Relaxed crystal structures

Ba2CdTeO6 (I4/m), relaxed in r2SCAN+rVV10:
{"group": "I4/m", "cell": {"a": 5.89, "c": 8.36}, "sites": [["Ba", "4d", 0, 0.5, 0.25], ["Te", "2a", 0, 0, 0], ["Cd", "2b", 0, 0, 0.5], ["O", "4e", 0, 0, 0.2307], ["O", "8h", 0.2473, 0.2145, 0]]}

BaSrZnTeO6 (F-43m), relaxed in r2SCAN+rVV10:
{"group": "F-43m", "cell": {"a": 8.024}, "sites": [["Ba", "4c", 0.25, 0.25, 0.25], ["Sr", "4d", 0.75, 0.75, 0.75], ["Te", "4a", 0, 0, 0], ["Zn", "4b", 0.5, 0.5, 0.5], ["O", "24f", 0.2401, 0, 0]]}

BaSrGaSbO6 (F-43m), relaxed in r2SCAN+rVV10:
{"group": "F-43m", "cell": {"a": 7.946}, "sites": [["Ba", "4c", 0.25, 0.25, 0.25], ["Sr", "4d", 0.75, 0.75, 0.75], ["Sb", "4a", 0, 0, 0], ["Ga", "4b", 0.5, 0.5, 0.5], ["O", "24f", 0.2495, 0, 0]]}

Ba2Sr2ZnTiSb2O12 (R-3), relaxed in r2SCAN+rVV10:
{"group": "R-3", "cell": {"a": 5.675, "c": 27.704}, "sites": [["Zn", "3a", 0, 0, 0], ["Ti", "3b", 0, 0, 0.5], ["Sb", "6c", 0, 0, 0.2506], ["Ba", "6c", 0, 0, 0.1217], ["Sr", "6c", 0, 0, 0.3706], ["O", "18f", 0.3437, 0.207, 0.0428], ["O", "18f", 0.3302, 0.1781, 0.5408]]}

BaCaGaSbO6 (R3), relaxed in r2SCAN+rVV10:
{"group": "R3", "cell": {"a": 5.581, "c": 13.662}, "sites": [["Sb", "3a", 0, 0, 0], ["Ga", "3a", 0, 0, 0.5002], ["Ba", "3a", 0, 0, 0.2503], ["Ca", "3a", 0, 0, 0.7581], ["O", "9b", 0.3286, 0.1915, 0.9138], ["O", "9b", 0.6682, 0.7713, 0.0824]]}

Ba4MgZnTe2O12 (R-3m), relaxed in r2SCAN+rVV10:
{"group": "R-3m", "cell": {"a": 5.735, "c": 28.099}, "sites": [["Zn", "3a", 0, 0, 0], ["Mg", "3b", 0, 0, 0.5], ["Te", "6c", 0, 0, 0.2495], ["Ba", "6c", 0, 0, 0.1245], ["Ba", "6c", 0, 0, 0.3745], ["O", "18h", 0.3484, 0.1742, 0.0437], ["O", "18h", 0.3482, 0.1741, 0.5433]]}

BaSrZnTeO6 (P4/nmm), relaxed in r2SCAN+rVV10:
{"group": "P4/nmm", "origin": 2, "cell": {"a": 5.67, "c": 8.021}, "sites": [["Ba", "2a", 0.75, 0.25, 0], ["Sr", "2b", 0.75, 0.25, 0.5], ["Te", "2c", 0.25, 0.25, 0.2562], ["Zn", "2c", 0.25, 0.25, 0.7471], ["O", "2c", 0.25, 0.25, 0.0139], ["O", "2c", 0.25, 0.25, 0.4938], ["O", "8j", 0.4902, 0.4902, 0.2588]]}

BaSrZnTeO6 (P42/nnm), relaxed in r2SCAN+rVV10:
{"group": "P4_2/nnm", "origin": 2, "cell": {"a": 8.035, "c": 7.992}, "sites": [["Ba", "4c", 0.25, 0.25, 0.25], ["Sr", "2a", 0.25, 0.75, 0.25], ["Sr", "2b", 0.75, 0.25, 0.25], ["Zn", "4e", 0, 0, 0.5], ["Te", "4f", 0, 0, 0], ["O", "8m", 0.0107, 0.9893, 0.2406], ["O", "16n", 0.0046, 0.7398, 0.5097]]}

BaSrZnTeO6 (R-3), relaxed in r2SCAN+rVV10:
{"group": "R-3", "cell": {"a": 5.757, "c": 28.201}, "sites": [["Ba", "6c", 0, 0, 0.1272], ["Sr", "6c", 0, 0, 0.2739], ["Zn", "6c", 0, 0, 0.3992], ["Te", "3a", 0, 0, 0], ["Te", "3b", 0, 0, 0.5], ["O", "18f", 0.1712, 0.8614, 0.4592], ["O", "18f", 0.2527, 0.8902, 0.6269]]}
